Relaxed structures from a DFT study of interstitial H near the interface of Si4O5N2 on Si(001)

They can include metastable forms and reference structures, such as a clean host or a free molecule. Learned potentials proposed many of the starting structures, and made any amorphous part.

A periodic cell (H13N44O108Si308, charge +1), relaxed in HSE06:
473
Lattice="11.5491 11.5491 0 -11.5491 11.5491 0 -0.5436 -0.5228 28.8671" pbc="T T T"
O -0.636 7.278 0.161
O -0.635 18.827 0.161
O -11.16 11.348 0.329
O -8.248 11.314 0.347
O 0.39 11.347 0.329
O 3.302 11.312 0.347
Si -1.251 11.413 0.519
Si 10.298 11.414 0.52
Si -2.25 3.828 0.572
O 5.153 6.025 0.614
Si -6.607 11.243 0.631
Si 4.943 11.244 0.632
Si -2.25 15.376 0.571
O 5.152 17.575 0.615
Si 2.196 3.561 0.663
Si -6.973 7.534 0.677
Si 4.575 7.533 0.677
Si 2.195 15.111 0.663
Si -6.368 14.835 0.828
Si 5.181 14.837 0.83
Si -2.077 7.441 0.998
Si 2.276 7.578 1.038
Si -2.076 18.989 0.997
Si 2.276 19.128 1.038
Si -9.706 11.346 1.137
Si 1.844 11.346 1.136
Si -1.985 13.332 1.826
Si 9.563 13.332 1.826
O -5.995 8.069 1.863
O 5.553 8.068 1.864
Si 1.796 5.519 2.042
Si -1.994 9.569 1.97
Si 9.556 9.568 1.97
Si 1.797 17.069 2.042
Si -6.067 13.005 2.135
Si 5.482 13.006 2.136
Si -6.082 16.78 2.051
Si 5.467 16.782 2.053
Si -2.17 5.51 2.227
Si -9.707 13.374 2.24
Si 1.844 13.374 2.239
Si -2.168 17.058 2.225
Si -6.016 9.66 2.3
Si 5.534 9.66 2.299
Si 1.816 9.416 2.392
Si 1.817 20.967 2.393
Si -3.968 13.262 3.264
Si 7.581 13.266 3.265
Si -0.193 1.854 3.417
Si -4.155 5.596 3.424
Si -0.149 5.552 3.433
Si -3.931 9.644 3.395
Si 7.619 9.645 3.393
Si -0.189 13.402 3.414
Si -4.154 17.143 3.42
Si -0.148 17.101 3.433
Si 3.648 5.555 3.518
Si -0.211 9.447 3.522
Si 3.649 17.106 3.52
Si -0.211 20.996 3.522
Si -7.849 13.265 3.635
Si 3.7 13.271 3.636
Si -7.861 9.562 3.749
Si 3.688 9.563 3.748
Si -4.05 7.603 4.709
Si 7.501 7.602 4.703
Si -4.05 15.188 4.734
Si 7.497 15.191 4.739
Si -0.196 7.49 4.817
Si -0.187 11.443 4.783
Si 11.364 11.442 4.784
Si -3.967 11.477 4.82
Si 7.583 11.479 4.817
Si -0.192 19.039 4.816
Si -0.176 3.695 4.862
Si 3.696 7.509 4.877
Si -7.851 15.226 4.918
Si -0.165 15.242 4.859
Si 3.7 15.23 4.923
Si 3.698 19.059 4.882
Si -7.908 11.443 5.058
Si 3.639 11.446 5.055
Si -2.143 7.525 6.138
Si -2.141 19.074 6.133
Si -2.137 3.694 6.166
Si 1.743 3.669 6.231
Si 1.734 7.529 6.186
Si 5.642 7.548 6.178
Si -5.907 7.551 6.188
Si -5.891 11.418 6.222
Si -2.071 11.435 6.19
Si 5.658 11.426 6.217
Si 9.477 11.441 6.188
Si -5.905 15.207 6.211
Si -2.129 15.23 6.153
Si 1.748 15.228 6.241
Si 5.645 15.217 6.22
Si 1.735 19.077 6.19
Si -9.884 11.428 6.254
Si 1.664 11.435 6.252
Si -2.131 5.624 7.541
Si -2.105 9.472 7.508
Si 1.701 9.475 7.528
Si 5.619 9.477 7.538
Si 9.451 9.476 7.501
Si -5.9 17.165 7.538
Si -2.11 17.16 7.519
Si 1.709 21.018 7.535
Si 1.72 1.772 7.612
Si -5.9 5.622 7.554
Si 1.732 5.615 7.564
Si -5.931 9.476 7.553
Si -5.923 13.307 7.593
Si -2.092 13.331 7.568
Si 1.722 13.325 7.615
Si 5.626 13.311 7.594
Si 9.454 13.336 7.571
Si 1.747 17.174 7.581
Si 3.649 9.511 8.848
Si -4.015 5.627 8.948
Si -0.197 5.629 8.925
Si 3.69 5.598 8.887
Si -7.9 9.491 8.868
Si -4.009 9.483 8.907
Si -0.193 9.486 8.901
Si 7.539 9.496 8.89
Si -7.872 13.288 8.914
Si -4.009 13.291 8.936
Si 3.68 13.302 8.919
Si 7.536 13.307 8.941
Si -3.999 17.136 8.909
Si -0.193 17.179 8.925
Si 3.7 17.18 8.916
Si -0.192 21.035 8.901
Si -0.187 1.777 8.957
Si -0.186 13.327 8.958
Si 3.58 7.589 10.19
Si -3.949 19.105 10.207
Si -0.17 -0.162 10.309
Si -4.024 3.68 10.274
Si -0.175 3.694 10.291
Si -7.89 7.594 10.252
Si -4.019 7.578 10.278
Si -0.182 7.589 10.267
Si -7.889 11.373 10.283
Si -4.023 11.378 10.319
Si -0.179 11.388 10.309
Si 3.645 11.38 10.282
Si 7.544 11.386 10.316
Si -7.87 15.208 10.255
Si -4.017 15.211 10.267
Si -0.171 15.244 10.291
Si 3.685 15.225 10.26
Si -0.174 19.139 10.27
Si 5.574 7.341 11.345
Si -2.11 3.649 11.614
Si 1.769 3.652 11.63
Si -2.09 7.61 11.627
Si -5.968 7.659 11.604
Si 5.57 11.439 11.631
Si -5.946 15.163 11.606
Si -2.106 15.188 11.611
Si 1.772 15.212 11.633
Si 5.602 15.245 11.622
Si -2.08 19.155 11.639
Si 1.728 7.556 11.664
Si -9.784 11.376 11.685
Si -5.982 11.367 11.657
Si -2.094 11.393 11.682
Si 1.755 11.388 11.687
Si 9.466 11.404 11.685
Si 1.747 19.111 11.65
H 5.787 8.42 12.555
Si -2.066 5.618 12.836
Si 5.538 5.592 12.848
Si -6.011 5.699 12.843
Si -2.06 17.156 12.835
Si 1.748 5.579 12.956
Si -5.982 13.272 13.021
Si 5.569 13.336 13.027
Si 1.758 17.141 12.958
Si -2.099 1.772 13.055
Si -9.746 9.462 13.077
Si -5.933 9.513 13.113
Si -2.103 9.496 13.074
Si 1.794 9.472 13.074
Si 9.45 9.509 13.075
Si -9.801 13.302 13.056
Si -2.103 13.31 13.053
Si 1.744 13.314 13.058
Si 5.617 9.821 13.333
Si -4.032 5.785 14.03
Si -4.028 17.337 14.019
Si -0.216 5.441 14.247
Si -0.209 16.992 14.246
Si 3.685 5.673 14.295
Si 3.696 17.229 14.302
Si -0.18 1.713 14.44
Si -0.156 9.422 14.4
Si -4.064 13.28 14.378
Si -0.185 13.264 14.438
Si 7.492 13.292 14.385
Si -7.876 13.36 14.432
Si 3.668 13.377 14.435
Si -0.149 20.972 14.4
Si -7.838 9.46 14.525
Si -3.993 9.631 14.515
Si 3.656 9.481 14.586
Si 7.619 9.679 14.599
Si -4.22 3.878 15.282
Si -4.223 15.424 15.273
Si -0.124 7.365 15.527
Si -0.123 18.914 15.527
Si -4.016 7.549 15.58
Si 7.523 7.55 15.579
Si 3.606 3.812 15.737
Si 3.604 15.372 15.743
Si -0.269 3.619 15.831
Si -11.736 11.32 15.808
Si -0.19 11.32 15.806
Si -7.82 11.451 15.814
Si 3.717 11.489 15.845
Si -0.268 15.171 15.829
Si -7.809 7.473 15.867
Si 3.746 7.46 15.873
Si -3.932 11.545 16.058
Si 7.638 11.591 16.101
Si -2.486 3.869 16.75
Si -2.487 15.418 16.741
Si -2.065 7.083 16.773
Si -5.93 15.998 16.786
Si 5.619 16.003 16.792
Si -2.064 18.631 16.768
Si -5.762 6.804 16.943
Si 5.789 6.798 16.95
Si 1.687 6.876 16.923
Si 1.692 18.429 16.923
Si -9.805 11.744 17.021
Si 1.724 11.763 17.035
H -9.827 13.243 17.002
H 1.689 13.261 17.015
Si 1.699 4.371 17.06
Si 1.697 15.928 17.063
Si -5.978 11.518 17.312
Si 5.573 11.533 17.33
N -2.255 5.433 17.415
N -2.262 16.983 17.412
Si -1.875 11.517 17.476
Si 9.69 11.528 17.489
O -3.259 2.766 17.768
O -3.26 14.309 17.75
O 1.398 7.844 18.221
O -6.193 10.123 18.206
O 5.357 10.132 18.212
O 1.387 19.392 18.223
O -5.512 15.502 18.325
O 6.036 15.512 18.335
N -1.789 7.642 18.405
O -2.084 10.236 18.446
O 9.468 10.243 18.45
N -5.911 12.904 18.42
N 5.638 12.915 18.435
N -1.8 19.194 18.4
O -1.299 1.129 18.541
O 1.983 3.712 18.541
O -5.25 6.982 18.494
O 6.298 6.986 18.497
O -1.308 12.667 18.532
O 1.977 15.264 18.545
Si -4.654 14.148 18.593
Si 6.895 14.162 18.608
Si -1.857 17.571 18.948
Si -1.851 6.02 18.95
Si -2.167 8.946 19.416
Si -9.704 11.508 19.359
Si 1.842 11.511 19.368
Si -2.167 20.498 19.416
O -0.419 5.464 19.461
O -0.425 17.018 19.46
O -8.131 8.678 19.559
O 3.42 8.683 19.562
Si -7.123 9.952 19.551
Si 4.426 9.958 19.558
N -7.99 11.457 19.606
N 3.557 11.462 19.611
Si 1.815 8.382 19.682
Si 1.813 19.93 19.681
Si -7.013 12.88 19.789
Si 4.532 12.888 19.801
N 1.048 1.497 19.948
Si -4.409 7.073 19.882
N 1.042 13.047 19.949
Si -4.409 18.628 19.887
Si -0.674 1.326 20.047
Si 1.924 3.049 20.026
N -3.75 8.676 20.014
N 7.797 8.683 20.015
N -10.358 9.998 20.042
N 1.192 9.997 20.045
Si -0.683 12.871 20.038
Si 1.916 14.601 20.029
N -3.063 5.938 20.127
O -4.145 13.861 20.089
O 7.401 13.872 20.105
N -3.066 17.491 20.127
N -8.068 14.08 20.569
N 3.473 14.084 20.577
O 1.359 7.113 20.671
O -1.17 9.032 20.743
O 1.356 18.664 20.673
O -1.169 20.582 20.741
Si 0.444 5.717 20.817
O -6.138 9.716 20.807
O 5.41 9.722 20.813
O -3.994 11.251 20.824
O 7.55 11.258 20.829
Si 0.439 17.27 20.816
O -1.399 2.491 20.913
H -5.412 6.846 20.925
H 6.134 6.853 20.926
O -0.933 11.54 20.904
O 10.618 11.541 20.907
O -1.405 14.038 20.904
O 1.324 4.309 20.959
O 1.315 15.86 20.961
Si -4.538 9.748 21.075
Si 7.012 9.754 21.08
Si -0.095 10.193 21.176
Si -4.505 12.741 21.228
Si 7.041 12.748 21.239
Si -0.092 21.742 21.175
N -6.184 12.72 21.332
N 5.361 12.728 21.343
Si -2.534 5.658 21.734
Si -2.537 17.208 21.735
N -0.799 5.889 22.03
N -0.802 17.441 22.03
H -8.645 12.071 22.08
H 2.899 12.076 22.087
Si -7.67 13.164 22.071
Si 3.873 13.17 22.08
O -2.909 4.164 22.217
O -2.91 15.713 22.213
Si -2.298 2.677 22.274
Si -2.299 14.224 22.268
O -3.568 13.222 22.449
O 7.983 13.223 22.458
O -3.465 6.696 22.557
O -4.246 9.266 22.604
O 7.305 9.268 22.607
O -3.468 18.246 22.556
O -11.001 10.363 22.664
O 0.547 10.365 22.664
Si -4.334 7.815 23.321
Si 7.214 7.817 23.323
O -5.919 7.43 23.373
O 5.628 7.434 23.373
O -1.392 2.442 23.58
O -7.593 13.59 23.642
O -1.394 13.99 23.574
H 1.241 4.729 23.735
Si -0.595 6.171 23.723
O 3.949 13.595 23.65
H 1.241 16.28 23.732
Si -0.597 17.721 23.723
O -0.754 7.751 24.087
O -0.756 19.3 24.088
Si -10.542 10.887 24.157
Si 1.006 10.887 24.158
H -4.475 4.375 24.348
N 0.848 5.46 24.311
O -8.323 8.084 24.347
O 3.225 8.085 24.348
H -4.474 15.923 24.349
N 0.846 17.009 24.31
O -1.915 5.545 24.447
O -9.042 11.496 24.362
O 2.506 11.495 24.366
O -1.917 17.095 24.446
O 0.041 0.542 24.612
O 0.04 12.093 24.612
Si -6.844 7.51 24.698
Si 4.705 7.511 24.699
Si -1.066 1.658 24.95
N -3.73 7.751 24.923
Si -7.966 12.59 24.913
Si 3.58 12.59 24.918
Si -1.068 13.208 24.947
N -3.731 19.3 24.924
N 0.88 9.484 25.127
N 0.881 21.033 25.126
N -4.44 4.953 25.175
N -4.44 16.503 25.175
Si -3.172 6.093 25.315
Si -3.172 17.642 25.315
O -6.941 6.027 25.382
O 4.608 6.028 25.382
Si -0.641 8.755 25.359
O -6.644 11.809 25.425
O 4.904 11.81 25.427
Si -0.64 20.305 25.36
Si -9.356 8.493 25.549
Si 2.192 8.494 25.55
O -1.765 9.906 25.466
O 9.785 9.905 25.468
O -2.339 12.461 25.617
O 9.212 12.46 25.619
N -6.179 8.616 25.836
N 5.369 8.617 25.837
O -0.538 2.764 25.99
Si 1.34 5.542 25.964
Si -4.499 8.831 26.044
Si 7.05 8.832 26.045
N -4.283 10.552 26.041
N 7.266 10.553 26.041
O -0.541 14.315 25.986
Si 1.34 17.09 25.963
O -8.507 13.508 26.129
O 3.04 13.505 26.136
Si -5.812 5.145 26.175
O 1.802 7.068 26.215
Si -5.812 16.695 26.175
O 1.802 18.616 26.214
Si -2.653 11.012 26.265
Si 8.896 11.012 26.267
O 2.47 4.467 26.392
O 2.47 16.015 26.39
O -0.653 7.909 26.73
O -8.598 9.36 26.669
O 2.951 9.361 26.67
Si -5.631 11.463 26.661
Si 5.918 11.464 26.662
O -0.652 19.458 26.731
N -6.453 15.227 26.805
N 5.096 15.227 26.805
N -2.677 6.165 26.936
N -2.677 17.715 26.937
N -0.004 5.245 27.006
Si -8.147 14.841 27.014
Si 3.402 14.841 27.016
N -0.004 16.794 27.005
Si -7.103 9.094 27.188
Si 4.445 9.095 27.188
O -5.086 12.844 27.309
O 6.463 12.845 27.31
Si -0.404 3.607 27.353
O -5.248 6.028 27.427
Si -1.089 6.506 27.425
Si -0.404 15.156 27.351
O -5.248 17.578 27.427
Si -1.088 18.056 27.424
O -4.099 8.378 27.556
O 7.45 8.379 27.557
Si -3.917 6.796 27.944
N -6.462 10.534 27.89
N 5.088 10.535 27.891
O -2.33 11.013 27.858
O 9.217 11.012 27.859
Si -5.482 14.298 27.936
Si 6.066 14.299 27.937
Si -3.917 18.345 27.944
O 0.705 2.839 28.228
O 0.705 14.389 28.226
O -1.679 3.583 28.31
O -7.176 7.895 28.251
O 4.373 7.896 28.252
O -1.679 15.131 28.309
O -4.131 3.421 28.508
H 1.217 7.286 28.547
O -4.13 14.971 28.508
H 1.216 18.835 28.547
N -8.367 14.542 28.73
N 3.182 14.545 28.732

A periodic cell (H13N44O108Si308, net moment 1 μB), relaxed in HSE06:
473
Lattice="11.5491 11.5491 0 -11.5491 11.5491 0 -0.5436 -0.5228 28.8671" pbc="T T T"
O -0.637 7.277 0.161
O -0.635 18.825 0.16
O -11.162 11.342 0.327
O -8.25 11.309 0.345
O 0.391 11.342 0.326
O 3.302 11.304 0.344
Si -1.25 11.41 0.519
Si 10.295 11.407 0.52
Si -2.251 3.824 0.573
O 5.151 6.023 0.613
Si -6.609 11.24 0.633
Si 4.943 11.24 0.635
Si -2.249 15.373 0.572
O 5.153 17.572 0.616
Si 2.196 3.558 0.664
Si -6.974 7.531 0.677
Si 4.573 7.53 0.677
Si 2.196 15.108 0.663
Si -6.368 14.833 0.83
Si 5.182 14.835 0.831
Si -2.078 7.438 0.999
Si 2.274 7.574 1.041
Si -2.076 18.986 1
Si 2.276 19.124 1.04
Si -9.707 11.341 1.136
Si 1.845 11.34 1.135
Si -1.984 13.327 1.825
Si 9.557 13.325 1.822
O -5.992 8.067 1.86
O 5.555 8.066 1.86
Si 1.795 5.514 2.044
Si -1.995 9.566 1.971
Si 9.554 9.564 1.972
Si 1.797 17.064 2.045
Si -6.067 13 2.134
Si 5.481 13.003 2.137
Si -6.082 16.778 2.052
Si 5.468 16.779 2.055
Si -2.171 5.506 2.227
Si -9.71 13.369 2.239
Si 1.846 13.367 2.235
Si -2.168 17.054 2.227
Si -6.016 9.657 2.301
Si 5.534 9.656 2.301
Si 1.815 9.413 2.394
Si 1.816 20.963 2.393
Si -3.968 13.256 3.263
Si 7.579 13.26 3.267
Si -0.199 1.843 3.41
Si -0.151 5.545 3.434
Si -4.156 5.591 3.426
Si -3.932 9.64 3.397
Si 7.618 9.64 3.398
Si -0.185 13.393 3.411
Si -4.155 17.139 3.422
Si -0.147 17.094 3.436
Si 3.648 5.55 3.52
Si -0.212 9.442 3.524
Si 3.649 17.1 3.523
Si -0.211 20.99 3.524
Si -7.851 13.259 3.633
Si 3.699 13.265 3.639
Si -7.862 9.556 3.75
Si 3.688 9.557 3.75
Si -4.05 7.598 4.711
Si 7.5 7.596 4.708
Si -4.05 15.181 4.732
Si 7.495 15.185 4.742
Si -0.195 7.485 4.817
Si -0.185 11.438 4.785
Si 11.361 11.436 4.785
Si -3.967 11.473 4.822
Si 7.581 11.474 4.822
Si -0.193 19.034 4.818
Si -0.185 3.681 4.852
Si 3.696 7.504 4.881
Si -7.852 15.218 4.916
Si -0.16 15.231 4.856
Si 3.701 15.224 4.927
Si 3.697 19.054 4.884
Si -7.909 11.439 5.059
Si 3.641 11.44 5.058
Si -2.142 7.52 6.14
Si -2.123 15.219 6.144
Si -2.141 19.066 6.137
Si -2.139 3.686 6.168
Si 1.731 3.651 6.215
Si -5.908 7.546 6.19
Si 1.733 7.52 6.188
Si 5.641 7.542 6.184
Si -5.891 11.415 6.223
Si -2.07 11.43 6.191
Si 5.658 11.418 6.224
Si 9.476 11.434 6.192
Si -5.905 15.204 6.21
Si 1.749 15.22 6.245
Si 5.645 15.21 6.224
Si 1.734 19.071 6.192
Si -9.886 11.421 6.255
Si 1.665 11.428 6.255
Si -2.132 5.618 7.542
Si 1.72 5.589 7.543
Si -2.102 9.467 7.509
Si 1.707 9.468 7.532
Si 5.619 9.471 7.547
Si 9.444 9.47 7.507
Si -2.108 17.142 7.509
Si -5.902 17.157 7.542
Si 1.706 21.012 7.537
Si 1.718 1.765 7.611
Si -5.931 9.472 7.554
Si -5.923 13.304 7.594
Si -2.09 13.326 7.569
Si 1.728 13.318 7.621
Si 5.627 13.304 7.601
Si 9.451 13.33 7.576
Si 1.745 17.168 7.583
Si 5.648 17.166 7.557
Si -4.015 5.622 8.949
Si -0.196 5.623 8.921
Si 3.668 5.583 8.864
Si -7.902 9.487 8.868
Si -4.007 9.48 8.907
Si -0.189 9.482 8.903
Si 3.65 9.496 8.86
Si 7.538 9.485 8.903
Si -7.873 13.287 8.915
Si -4.008 13.291 8.938
Si 3.684 13.289 8.931
Si -3.99 17.132 8.9
Si -0.197 17.175 8.924
Si 3.698 17.174 8.917
Si -0.195 21.03 8.903
Si -0.188 1.773 8.959
Si -0.184 13.323 8.96
Si 7.535 13.297 8.952
Si 3.583 7.545 10.157
Si -3.965 19.08 10.197
Si -0.175 -0.166 10.313
Si -4.026 3.678 10.277
Si -0.175 3.692 10.291
Si -7.892 7.591 10.252
Si -4.018 7.576 10.279
Si -0.174 7.583 10.268
Si -7.89 11.37 10.282
Si -4.021 11.376 10.318
Si -0.172 11.384 10.313
Si 3.664 11.367 10.299
Si 7.53 11.377 10.331
Si -7.867 15.209 10.253
Si -4.021 15.213 10.267
Si -0.172 15.242 10.292
Si 3.687 15.221 10.264
Si -0.184 19.135 10.273
Si 5.561 7.319 11.303
Si -2.109 3.648 11.614
Si 1.771 3.654 11.628
Si -2.086 7.609 11.624
Si -5.968 7.664 11.604
Si -5.947 15.166 11.615
Si -2.11 15.192 11.61
Si 1.772 15.211 11.634
Si 5.601 15.258 11.63
Si 1.742 19.11 11.648
Si -2.098 19.16 11.634
Si 1.745 7.558 11.651
Si -9.785 11.377 11.684
Si -5.981 11.364 11.656
Si -2.09 11.393 11.682
Si 1.764 11.382 11.691
Si 5.574 11.447 11.674
Si 9.46 11.399 11.689
H 5.701 8.506 12.457
Si -2.064 5.619 12.836
Si 5.536 5.605 12.819
Si -6.01 5.71 12.843
Si -2.067 17.164 12.833
Si 1.755 5.586 12.952
Si -5.982 13.269 13.013
Si 5.57 13.351 13.028
Si 1.756 17.142 12.957
Si -2.101 1.771 13.057
Si 1.748 1.756 13.055
Si -9.748 9.462 13.076
Si -5.93 9.515 13.111
Si -2.094 9.496 13.074
Si 1.817 9.467 13.079
Si 9.441 9.507 13.086
Si -2.103 13.313 13.051
Si 1.747 13.313 13.06
Si 5.638 9.864 13.393
Si -4.03 5.788 14.03
Si -4.04 17.352 14.011
Si -0.209 5.446 14.244
Si -0.213 16.998 14.242
Si 3.697 5.685 14.286
Si 3.695 17.235 14.301
Si -0.18 1.715 14.439
Si -0.142 9.424 14.395
Si -4.066 13.287 14.375
Si -0.184 13.266 14.437
Si 7.49 13.292 14.388
Si -7.874 13.365 14.428
Si 3.672 13.382 14.438
Si -0.149 20.978 14.398
Si -7.837 9.464 14.522
Si -3.988 9.634 14.511
Si 3.672 9.51 14.603
Si 7.618 9.704 14.618
Si -4.216 3.88 15.283
Si -4.222 15.435 15.265
Si -0.116 7.368 15.526
Si -0.125 18.92 15.525
Si -4.012 7.554 15.579
Si 7.526 7.564 15.573
Si 3.61 3.823 15.728
Si 3.604 15.377 15.742
Si -0.265 3.623 15.828
Si -11.741 11.323 15.81
Si -0.187 11.322 15.806
Si -7.822 11.457 15.812
Si -0.268 15.176 15.826
Si -7.81 7.479 15.866
Si 3.748 7.473 15.865
Si 3.705 11.502 15.858
Si -3.931 11.551 16.053
Si 7.648 11.598 16.111
Si -2.483 3.876 16.749
Si -2.487 15.426 16.736
Si -2.058 7.09 16.769
Si -5.927 16.007 16.781
Si 5.62 16.008 16.789
Si -2.069 18.638 16.764
Si -5.76 6.808 16.939
Si 5.792 6.807 16.942
Si 1.698 6.879 16.92
Si 1.691 18.435 16.92
Si -9.808 11.749 17.018
Si 1.715 11.791 17.042
H -9.825 13.248 17.006
H 1.64 13.287 17.038
Si 1.704 4.377 17.054
Si 1.697 15.933 17.062
Si -5.978 11.522 17.306
Si 5.573 11.543 17.327
N -2.25 5.441 17.414
N -2.261 16.989 17.412
Si -1.874 11.523 17.473
Si 9.685 11.547 17.495
O -3.258 14.314 17.749
O -3.254 2.783 17.779
O 1.401 7.844 18.223
O -6.192 10.129 18.206
O 5.359 10.144 18.218
O 1.387 19.397 18.224
O -5.512 15.506 18.323
O 6.035 15.52 18.336
N -1.786 7.649 18.405
O -2.086 10.244 18.448
N -5.908 12.907 18.418
N 5.64 12.924 18.441
N -1.8 19.201 18.399
O 1.986 3.718 18.54
O -5.249 6.988 18.493
O 6.298 6.992 18.495
O 9.478 10.257 18.46
O -1.308 12.671 18.535
O 1.976 15.276 18.549
O -1.292 1.141 18.551
Si -4.653 14.154 18.588
Si 6.895 14.172 18.61
Si -1.848 6.027 18.947
Si -1.856 17.579 18.944
Si -2.166 8.952 19.414
Si -9.703 11.514 19.356
Si 1.84 11.521 19.367
Si -2.165 20.507 19.413
O -0.418 5.469 19.463
Si -7.122 9.958 19.55
O -0.425 17.025 19.462
O -8.13 8.684 19.562
O 3.421 8.691 19.567
Si 4.426 9.967 19.559
N -7.989 11.462 19.607
N 3.555 11.47 19.617
Si 1.816 8.388 19.681
Si 1.813 19.937 19.679
Si -7.01 12.885 19.786
Si 4.532 12.895 19.801
Si -4.407 7.077 19.878
Si -4.408 18.636 19.88
N 1.054 1.504 19.954
Si 1.928 3.057 20.023
N -3.749 8.68 20.015
N 7.8 8.691 20.015
N -10.356 10.004 20.043
N 1.191 10.003 20.044
Si -0.682 12.878 20.038
N 1.041 13.058 19.959
Si 1.916 14.609 20.031
Si -0.668 1.334 20.053
N -3.06 5.943 20.125
O -4.144 13.864 20.086
O 7.401 13.882 20.11
N -3.065 17.498 20.126
N -8.063 14.087 20.568
N 3.473 14.092 20.581
O 1.359 7.121 20.675
O -1.172 9.039 20.744
O 1.356 18.671 20.675
O -1.168 20.588 20.743
Si 0.447 5.723 20.816
O -6.138 9.721 20.807
O 5.41 9.729 20.816
O -3.992 11.254 20.827
O 7.551 11.265 20.834
Si 0.44 17.277 20.815
O -1.394 2.498 20.921
H -5.408 6.848 20.923
H 6.139 6.863 20.924
O -0.932 11.547 20.908
O 10.624 11.55 20.918
O -1.407 14.044 20.905
O 1.329 4.316 20.96
O 1.317 15.87 20.966
Si -4.537 9.752 21.074
Si 7.012 9.759 21.078
Si -0.095 10.198 21.173
Si -4.504 12.746 21.225
Si 7.039 12.755 21.24
Si -0.09 21.747 21.174
N -6.182 12.723 21.331
N 5.36 12.734 21.346
Si -2.532 5.662 21.731
Si -2.537 17.213 21.731
N -0.797 5.891 22.03
N -0.803 17.445 22.03
H -8.645 12.078 22.079
H 2.896 12.082 22.089
Si -7.668 13.168 22.068
Si 3.872 13.175 22.079
O -2.909 4.169 22.22
O -2.91 15.718 22.214
Si -2.298 2.682 22.276
Si -2.301 14.229 22.267
O -3.57 13.228 22.449
O 7.981 13.229 22.462
O -3.462 6.699 22.558
O -4.248 9.268 22.605
O 7.304 9.27 22.607
O -3.466 18.248 22.56
O -10.998 10.361 22.665
O 0.546 10.366 22.665
Si -4.333 7.817 23.32
Si 7.215 7.819 23.321
O -5.918 7.43 23.373
O 5.629 7.433 23.374
O -1.395 2.446 23.585
O -7.591 13.591 23.641
O -1.397 13.991 23.575
H 1.25 4.739 23.73
Si -0.595 6.171 23.722
O 3.948 13.597 23.652
H 1.253 16.294 23.724
Si -0.597 17.721 23.722
O -0.754 7.75 24.087
O -0.755 19.3 24.088
Si -10.542 10.887 24.157
Si 1.005 10.888 24.157
H -4.475 4.379 24.344
N 0.848 5.46 24.312
O -8.323 8.083 24.347
O 3.225 8.083 24.348
H -4.476 15.928 24.345
N 0.846 17.009 24.31
O -1.914 5.546 24.449
O -9.043 11.497 24.363
O 2.504 11.496 24.367
O -1.916 17.095 24.449
O 0.04 0.542 24.612
O 0.039 12.093 24.612
Si -6.843 7.509 24.698
Si 4.705 7.51 24.699
N -3.73 7.751 24.922
Si -7.966 12.591 24.911
Si 3.579 12.591 24.918
Si -1.07 13.208 24.946
N -3.731 19.301 24.923
Si -1.068 1.658 24.951
N 0.879 9.484 25.126
N 0.881 21.034 25.127
N -4.44 4.953 25.173
N -4.44 16.503 25.174
Si -3.171 6.094 25.314
Si -3.172 17.644 25.315
O -6.941 6.025 25.38
O 4.608 6.026 25.381
Si -0.641 8.755 25.359
O -6.645 11.808 25.425
O 4.903 11.809 25.427
Si -0.64 20.305 25.36
Si -9.356 8.492 25.549
Si 2.192 8.493 25.549
O -1.765 9.905 25.465
O 9.784 9.905 25.465
O -2.34 12.46 25.616
O 9.211 12.459 25.62
N -6.179 8.615 25.836
N 5.369 8.615 25.837
O -0.54 2.762 25.992
Si 1.34 5.541 25.965
Si -4.499 8.831 26.044
Si 7.049 8.831 26.045
N -4.284 10.552 26.041
N 7.265 10.552 26.041
O -0.543 14.314 25.987
Si 1.34 17.089 25.962
O -8.506 13.509 26.127
O 3.04 13.504 26.137
Si -5.811 5.144 26.174
O 1.802 7.068 26.215
Si -5.811 16.694 26.175
O 1.802 18.615 26.214
Si -2.654 11.011 26.265
Si 8.894 11.009 26.266
O 2.471 4.467 26.393
O 2.47 16.014 26.389
O -0.654 7.908 26.73
O -8.597 9.359 26.668
O 2.951 9.362 26.668
Si -5.633 11.461 26.662
Si 5.916 11.461 26.662
O -0.652 19.458 26.731
N -6.452 15.226 26.804
N 5.096 15.226 26.804
N -2.677 6.165 26.936
N -2.677 17.716 26.936
N -0.004 5.244 27.005
Si -8.147 14.84 27.015
Si 3.401 14.841 27.017
N -0.005 16.793 27.003
Si -7.103 9.091 27.188
Si 4.444 9.093 27.189
O -5.087 12.843 27.308
O 6.461 12.843 27.309
Si -0.403 3.606 27.355
O -5.248 6.027 27.425
Si -1.089 6.506 27.425
Si -0.403 15.155 27.351
O -5.248 17.576 27.426
Si -1.089 18.055 27.424
O -4.099 8.377 27.556
O 7.449 8.377 27.558
Si -3.917 6.795 27.944
N -6.462 10.531 27.89
N 5.088 10.532 27.891
O -2.33 11.011 27.857
O 9.217 11.005 27.858
Si -5.482 14.297 27.938
Si 6.066 14.297 27.937
Si -3.917 18.344 27.945
O 0.708 2.839 28.226
O -7.179 7.89 28.248
O 4.367 7.892 28.249
O 0.708 14.389 28.223
O -1.677 3.583 28.314
O -1.677 15.13 28.31
O -4.128 3.419 28.502
H 1.214 7.282 28.549
O -4.128 14.967 28.505
H 1.216 18.828 28.549
N -8.366 14.54 28.73
N 3.183 14.544 28.731
